Relaxed structures: bilayer TaS2

The layers stand free in vacuum.

The bilayer (4 S and 2 Ta atoms), relaxed in r2SCAN+rVV10:
6
Lattice="3.3241 0 0 -1.6621 2.8788 0 0 0 25.92" pbc="T T F"
S 0 1.919 8.361
Ta 0 0 9.918
S 0 1.919 11.467
S 1.662 0.96 14.453
Ta 0 0 16.002
S 1.662 0.96 17.559

One layer alone (2 S and 1 Ta atoms), relaxed in r2SCAN+rVV10:
3
Lattice="3.3241 0 0 -1.6621 2.8788 0 0 0 25.92" pbc="T T F"
S 1.662 0.96 14.452
Ta 0 0 16.005
S 1.662 0.96 17.557
